Relaxed structures from a DFT study of NiCp adsorbed on Al/Ni-terminated NiAl(110) precovered with 12.8 Al per nm²

They can include metastable forms and reference structures, such as a clean host or a free molecule. Learned potentials proposed many of the starting structures, and made any amorphous part.

A slab (Al44C5H5Ni33), relaxed in rev-vdW-DF2 with the first 32 atoms held:
87
Lattice="9.9787 0 0 -3.3262 9.408 0 0 0 25" pbc="T T F"
Ni 0 0 6
Al 2.495 0 6
Ni 4.989 0 6
Al 7.484 0 6
Al -0.832 2.352 6
Ni 1.663 2.352 6
Al 4.158 2.352 6
Ni 6.652 2.352 6
Ni -1.663 4.704 6
Al 0.832 4.704 6
Ni 3.326 4.704 6
Al 5.821 4.704 6
Al -2.495 7.056 6
Ni 0 7.056 6
Al 2.495 7.056 6
Ni 4.989 7.056 6
Al 0.832 1.176 8.037
Ni 3.326 1.176 8.037
Al 5.821 1.176 8.037
Ni 8.316 1.176 8.037
Ni 0 3.528 8.037
Al 2.495 3.528 8.037
Ni 4.989 3.528 8.037
Al 7.484 3.528 8.037
Al -0.832 5.88 8.037
Ni 1.663 5.88 8.037
Al 4.158 5.88 8.037
Ni 6.653 5.88 8.037
Ni -1.663 8.232 8.037
Al 0.832 8.232 8.037
Ni 3.326 8.232 8.037
Al 5.821 8.232 8.037
Al 4.166 2.358 10.039
Al 5.818 4.694 10.039
Al -2.492 7.066 10.039
Al -0.841 9.403 10.039
Al 7.489 0.008 10.057
Ni 9.977 0.001 10.073
Al 9.141 2.344 10.057
Ni 1.668 2.366 10.076
Ni 6.653 2.351 10.074
Ni -1.652 4.713 10.076
Al 0.841 4.718 10.065
Ni 3.326 4.705 10.077
Al 2.485 7.043 10.066
Ni 4.978 7.047 10.076
Ni 0 7.056 10.077
Ni 1.657 9.395 10.076
Ni 3.326 1.176 12.01
Ni 5.041 3.492 12.033
Ni 6.652 5.881 12.01
Ni -1.715 8.269 12.033
Al 0.836 1.188 12.12
Al 5.815 1.164 12.121
Ni 8.315 1.176 12.104
Ni -0.007 3.519 12.056
Al 2.509 3.529 12.134
Al 7.493 3.537 12.12
Al -0.836 5.894 12.134
Ni 1.663 5.881 12.128
Al 4.161 5.867 12.136
Al 0.818 8.231 12.136
Ni 3.332 8.241 12.058
Al 5.811 8.223 12.121
Al 2.604 0.09 14.104
Al 4.046 2.264 14.106
Al -0.794 2.407 14.144
Al 0.718 4.543 14.119
Al 5.87 4.838 14.104
Al 7.438 6.923 14.106
Al 2.608 7.216 14.127
Al 4.118 9.353 14.145
Al 3.329 4.704 14.639
Al 0 7.058 14.639
Al 6.603 2.387 14.673
Al -3.278 9.374 14.673
Ni 1.656 5.869 15.905
H 1.585 3.544 17.619
C 1.612 4.631 17.644
H -0.561 5.186 17.628
C 0.481 5.496 17.648
H 3.817 5.084 17.693
C 2.792 5.444 17.66
C 0.957 6.848 17.667
C 2.385 6.814 17.674
H 0.34 7.744 17.699
H 3.045 7.677 17.683

A slab (Al44C5H5Ni33), relaxed in rev-vdW-DF2 with the first 32 atoms held:
87
Lattice="9.9787 0 0 -3.3262 9.408 0 0 0 25" pbc="T T F"
Ni 0 0 6
Al 2.495 0 6
Ni 4.989 0 6
Al 7.484 0 6
Al -0.832 2.352 6
Ni 1.663 2.352 6
Al 4.158 2.352 6
Ni 6.652 2.352 6
Ni -1.663 4.704 6
Al 0.832 4.704 6
Ni 3.326 4.704 6
Al 5.821 4.704 6
Al -2.495 7.056 6
Ni 0 7.056 6
Al 2.495 7.056 6
Ni 4.989 7.056 6
Al 0.832 1.176 8.037
Ni 3.326 1.176 8.037
Al 5.821 1.176 8.037
Ni 8.316 1.176 8.037
Ni 0 3.528 8.037
Al 2.495 3.528 8.037
Ni 4.989 3.528 8.037
Al 7.484 3.528 8.037
Al -0.832 5.88 8.037
Ni 1.663 5.88 8.037
Al 4.158 5.88 8.037
Ni 6.653 5.88 8.037
Ni -1.663 8.232 8.037
Al 0.832 8.232 8.037
Ni 3.326 8.232 8.037
Al 5.821 8.232 8.037
Al 7.487 0.01 10.039
Al 9.139 2.346 10.039
Al 0.841 4.71 10.039
Al 2.493 7.046 10.039
Ni 0.001 0 10.077
Ni 1.658 2.338 10.076
Al 4.164 2.36 10.057
Ni 6.651 2.353 10.074
Ni -1.658 4.717 10.076
Ni 3.328 4.703 10.073
Al 5.815 4.696 10.057
Al -2.485 7.07 10.066
Ni 0 7.056 10.077
Ni 5.001 7.065 10.076
Al -0.841 9.395 10.066
Ni 1.653 9.398 10.076
Ni 8.265 1.212 12.033
Ni 0.001 3.528 12.01
Ni 1.716 5.843 12.034
Ni 3.327 8.232 12.01
Al 0.818 1.175 12.136
Ni 3.333 1.184 12.058
Al 5.812 1.167 12.121
Al 2.49 3.516 12.121
Ni 4.99 3.527 12.104
Al 7.49 3.54 12.121
Al -0.817 5.881 12.134
Al 4.168 5.888 12.12
Ni 6.647 5.871 12.056
Ni -1.662 8.232 12.128
Al 0.836 8.218 12.135
Al 5.818 8.246 12.135
Al 2.609 0.159 14.127
Al 4.118 2.297 14.145
Al -0.722 2.44 14.104
Al 0.721 4.614 14.106
Al 5.86 4.759 14.145
Al 7.372 6.894 14.121
Al 2.545 7.191 14.105
Al 4.114 9.276 14.106
Al 0.002 0 14.642
Al 0.004 7.055 14.639
Al 6.701 2.318 14.673
Al 3.277 4.739 14.672
Ni -1.666 8.221 15.906
H -1.766 5.898 17.621
C -1.721 6.984 17.646
H 6.094 7.576 17.644
H 3.089 0.598 17.677
H 0.386 0.71 17.707
H 0.492 7.401 17.684
C -0.528 7.778 17.655
C 7.141 7.868 17.657
C -2.339 9.212 17.673
C -0.912 9.154 17.671

A slab (Al44C5H5Ni33), relaxed in rev-vdW-DF2 with the first 32 atoms held:
87
Lattice="9.9787 0 0 -3.3262 9.408 0 0 0 25" pbc="T T F"
Ni 0 0 6
Al 2.495 0 6
Ni 4.989 0 6
Al 7.484 0 6
Al -0.832 2.352 6
Ni 1.663 2.352 6
Al 4.158 2.352 6
Ni 6.652 2.352 6
Ni -1.663 4.704 6
Al 0.832 4.704 6
Ni 3.326 4.704 6
Al 5.821 4.704 6
Al -2.495 7.056 6
Ni 0 7.056 6
Al 2.495 7.056 6
Ni 4.989 7.056 6
Al 0.832 1.176 8.037
Ni 3.326 1.176 8.037
Al 5.821 1.176 8.037
Ni 8.316 1.176 8.037
Ni 0 3.528 8.037
Al 2.495 3.528 8.037
Ni 4.989 3.528 8.037
Al 7.484 3.528 8.037
Al -0.832 5.88 8.037
Ni 1.663 5.88 8.037
Al 4.158 5.88 8.037
Ni 6.653 5.88 8.037
Ni -1.663 8.232 8.037
Al 0.832 8.232 8.037
Ni 3.326 8.232 8.037
Al 5.821 8.232 8.037
Al 0.835 4.711 10.035
Al -2.489 7.061 10.034
Al 2.495 0.001 10.054
Al 7.493 0.016 10.073
Ni 9.975 0 10.06
Ni 1.666 2.349 10.079
Al 9.132 2.329 10.076
Al 4.17 2.367 10.075
Ni 6.662 2.365 10.061
Ni 3.327 4.701 10.06
Al 5.804 4.682 10.078
Ni 8.307 4.692 10.07
Ni 0.005 7.063 10.059
Al 2.496 7.057 10.055
Ni 4.986 7.057 10.08
Ni 1.662 9.407 10.051
Ni 0.022 3.542 12.017
Ni 1.659 5.872 12.031
Ni 6.66 5.909 12.018
Ni -1.669 8.226 12.027
Al 0.814 1.174 12.103
Ni 3.328 1.169 12.078
Al 5.827 1.186 12.052
Al 2.498 3.508 12.114
Al 7.488 3.536 12.146
Al -0.831 5.879 12.117
Al 4.162 5.864 12.102
Al 0.839 8.241 12.139
Ni 3.321 8.234 12.08
Al 5.802 8.229 12.116
Ni 8.299 1.146 12.221
Ni 4.965 3.502 12.232
Al 2.423 0.077 14.095
Al -0.608 2.522 14.13
Al 0.835 4.667 14.099
Al 5.907 4.985 14.133
Al 2.596 7.018 14.096
Al 7.457 7.051 14.099
Al 7.106 -0.001 14.226
Al 4.277 1.987 14.227
Al 9.777 0.022 14.634
Al 3.416 4.52 14.625
Al 0.026 7.081 14.662
Al 6.884 2.694 14.814
Ni 5.742 1.064 15.896
H 0.639 8.572 17.201
H 3.309 8.178 17.414
C 1.388 9.338 17.384
H 3.48 1.801 17.538
C 2.794 9.132 17.496
C 4.457 1.324 17.56
C 6.734 0.99 17.772
C 5.706 1.978 17.814
H 7.798 1.164 17.918
H 5.843 3.039 18.01
